Relaxed structures from a DFT study of these cases:
- an O vacancy with added H near the interface of amorphous HfO2 on amorphous In3GaZn2O8
- an O vacancy near the interface of amorphous HfO2 on amorphous In3GaZn2O8

They can include metastable forms and reference structures, such as a clean host or a free molecule. Learned potentials proposed many of the starting structures, and made any amorphous part.

A periodic cell (Ga10HHf40In30O159Zn20, charge +1), relaxed in r2SCAN:
260
Lattice="11 0 0 0 11 0 0 0 26.6804" pbc="T T T"
O 4.35 5.731 0.314
In 1.728 9.259 0.27
O 5.074 10.994 0.498
Ga 0.844 4.082 0.736
O 3.483 8.261 0.714
O 10.517 5.396 0.895
In 9.631 1.829 0.956
Zn 5.088 1.869 1.063
O 0.408 7.789 1.117
O 7.006 5.298 1.43
Zn 6.917 7.395 1.418
O 7.428 9.65 1.472
O 8.865 7.346 1.567
In 9.636 9.391 1.805
O 0.592 2.612 1.904
O 0.728 10.205 1.924
In 1.888 0.953 2.014
O 1.951 5.047 1.977
In 4.87 9.509 1.964
In 3.677 6.496 2.101
Zn 7.241 0.399 2.291
In 8.899 5.27 2.326
O 3.587 2.161 2.396
Ga 0.752 6.462 2.396
O 9.254 0.403 2.492
O 6.434 2.259 2.504
Zn 5.952 4.108 2.482
O 9.154 3.201 2.752
O 5.399 7.609 2.755
O 3.152 10.412 2.953
Zn 3.039 3.792 3.287
O 2.142 7.334 3.289
O 4.61 5.019 3.469
O 5.815 10.699 3.55
O 10.536 5.915 3.658
Zn 4.291 0.876 3.807
In 1.583 9.239 3.752
Zn 7.787 2.395 3.948
O 10.302 9.09 3.899
In 0 3.401 3.969
O 7.928 5.638 4.215
O 0.723 1.291 4.26
In 9.998 0.121 4.553
In 5.795 6.592 4.65
In 9.28 7.377 4.69
O 1.871 3.91 4.798
O 7.316 8.096 4.896
O 8.057 0.681 4.962
In 6.679 9.951 5.339
O 3.557 1.388 5.457
O 7.108 3.078 5.644
O 9.833 3.668 5.655
O 3.883 6.907 5.726
Ga 8.132 4.648 5.817
O 1.907 9.219 5.81
In 1.592 1.324 6.228
In 2.615 5.275 6.187
O 6.343 5.47 6.303
O 4.782 9.721 6.359
O 9.972 7.995 6.546
O 10.758 0.099 6.56
Ga 3.422 8.453 6.605
Zn 5.528 3.572 6.746
Ga 4.301 0.445 6.871
In 7.672 1.456 6.989
Zn 0.381 9.231 7.014
O 7.505 10.385 7.212
O 5.599 1.595 7.434
O 3.825 4.129 7.382
O 8.85 5.391 7.393
O 1.064 5.551 7.5
In 10.574 4.025 7.705
O 2.766 0.396 7.855
Ga 9.212 7.121 7.929
O 0.897 2.346 7.954
O 9.125 2.335 8.12
Zn 6.569 6.075 8.077
O 2.952 8.111 8.393
In 10.402 0.622 8.618
O 6.451 4.072 8.707
O 7.615 7.616 8.729
O 0.585 9.757 8.93
Zn 1.469 6.722 9.009
In 7.082 9.709 9.092
In 4.45 4.522 9.336
O 10.437 7.034 9.295
Zn 2.149 2.154 9.423
Zn 5.405 1.384 9.452
In 2.717 9.971 9.462
O 5.364 6.464 9.586
O 4.983 10.443 9.578
O 7.286 1.238 9.742
O 9.123 10.065 9.734
In 8.047 3.361 9.813
O 10.035 4.271 9.834
O 4.06 2.61 10.039
O 2.821 5.593 10.199
Ga 10.547 8.779 10.284
O 10.44 1.251 10.589
O 2.309 0.589 10.705
In 3.844 7.337 10.746
Ga 9.797 5.912 10.824
O 1.319 7.774 10.811
In 6.963 7.065 11.026
O 6.715 9.18 11.137
O 1.602 3.054 11.178
O 7.994 5.263 11.232
In 8.535 0.57 11.258
O 9.164 7.662 11.334
O 3.47 9.223 11.478
Ga 5.144 10.11 11.543
In 10.597 3.062 11.742
Zn 0.781 0.376 11.856
O 8.491 2.705 11.861
In 3.509 1.892 12.012
In 2.117 4.865 12.012
O 10.854 9.662 12.065
O 10.916 5.242 12.21
O 5.413 0.871 12.257
O 5.245 6.894 12.272
In 1.344 8.285 12.821
O 3.68 3.73 12.989
Zn 7.85 4.213 12.969
In 9.115 8.78 13.101
O 8.154 10.766 13.124
O 10.813 1.456 13.248
O 2.479 0.82 13.546
O 2.194 6.384 13.542
O 5.164 9.76 13.586
H 6.442 4.097 13.711
Zn 5.728 7.841 13.834
O 10.653 7.547 13.948
O 7.641 7.717 14.03
O 1.136 3.782 14.118
Hf 6.248 0.349 14.19
O 9.256 4.523 14.362
Hf 0.025 5.618 14.366
Zn 3.403 10.294 14.351
Zn 9.487 0.651 14.571
Ga 2.905 3.946 14.64
O 2.232 8.776 14.725
Hf 1.047 1.521 14.887
O 5.19 1.959 15.018
O 4.114 5.141 15.349
O 0.176 10.693 15.349
Hf 3.073 6.98 15.44
O 7.853 0.288 15.517
Zn 8.29 6.761 15.511
O 4.881 7.855 15.61
Hf 5.826 3.917 15.701
O 10.334 2.219 15.783
O 2.503 2.69 16.047
O 1.482 5.772 15.98
O 5.424 10.65 16.02
O 2.678 0.103 16.189
O 9.975 5.964 16.227
O 7.495 2.794 16.302
O 6.929 5.455 16.272
Hf 9.261 3.842 16.359
Hf 1.242 9.67 16.707
Hf 4.301 1.234 16.8
O 7.598 7.913 17.031
Hf 5.753 8.897 17.131
O 4.818 3.31 17.29
O 2.405 7.883 17.27
Hf 7.786 0.976 17.379
O 10.703 8.281 17.396
O 0.047 4.093 17.591
Hf 0.529 6.409 17.685
O 9.428 10.7 17.72
Hf 1.907 3.363 17.909
O 8.572 4.641 18.146
O 5.911 1.224 18.273
O 9.178 2.088 18.334
Hf 7.058 6.006 18.286
O 5.224 7.394 18.363
Hf 8.946 8.82 18.354
O 4.388 9.907 18.435
O 7.132 10.008 18.438
O 1.202 10.64 18.483
O 3.289 1.914 18.579
O 2.129 5.141 18.743
O 0.839 2.128 19.103
Hf 10.422 0.561 19.286
O 5.919 4.834 19.283
Hf 5.229 3 19.418
Hf 3.559 8.161 19.372
Hf 9.973 3.686 19.451
O 10.621 5.865 19.501
O 8.276 7.178 19.476
O 1.444 7.713 19.729
Hf 2.456 0.685 20.044
O 9.944 9.47 20.024
Hf 5.834 10.67 19.983
O 6.813 2.456 20.467
O 3.579 6.565 20.635
O 4.475 1.041 20.65
O 8.636 4.532 20.698
Hf 1.485 5.786 20.667
O 2.674 9.724 20.713
O 9.787 1.958 20.752
O 5.017 9.012 20.844
O 0.605 0.188 21.011
O 0.441 4 21.031
O 4.277 3.688 21.112
Hf 9.248 6.364 21.148
Hf 0.666 9.077 21.192
O 7.279 10.625 21.317
O 2.277 1.932 21.674
O 0.07 6.983 21.874
Hf 7.463 3.482 21.994
Hf 0.302 2.153 22.099
O 8 7.636 22.083
Hf 4.379 5.494 22.197
O 6.392 5.206 22.373
O 2.236 5.639 22.54
Hf 4.129 2.147 22.626
Hf 3.877 9.133 22.579
Hf 8.182 9.555 22.651
O 1.941 8.566 22.806
O 10.199 9.405 22.795
O 4.194 0.031 23.078
O 8.84 5.374 23.065
O 6.168 2.353 23.228
O 4.786 7.372 23.243
O 8.871 2.631 23.284
O 4.018 4.05 23.6
O 0.589 0.679 23.725
O 0.424 3.258 23.815
Hf 7.245 6.601 23.798
Hf 1.342 6.874 23.841
O 7.257 8.667 24.25
O 8.601 10.943 24.235
O 3.198 1.828 24.526
Hf 9.711 4.214 24.546
Hf 7.502 1.722 24.69
Hf 10.489 10.251 24.693
O 3.74 9.201 24.834
O 6.123 0.197 24.911
O 10.919 5.913 24.897
O 5.745 5.794 24.982
O 2.799 6.309 25.049
Hf 4.12 0.122 25.246
O 0.582 8.509 25.236
Hf 1.169 1.889 25.275
O 8.035 3.525 25.5
O 8.397 6.278 25.479
Hf 3.867 4.307 25.578
Hf 4.482 7.386 25.59
Hf 7.273 9.9 26.078
O 10.844 0.557 26.207
O 10.595 3.12 26.194
O 9.28 9.157 26.206
O 5.301 3.12 26.306
O 2.173 3.511 26.265
Zn 6.747 4.701 26.308
Hf 10.025 7.123 26.351
O 2.39 0.317 26.502
O 6.05 8.281 26.547
O 7.928 0.965 26.637
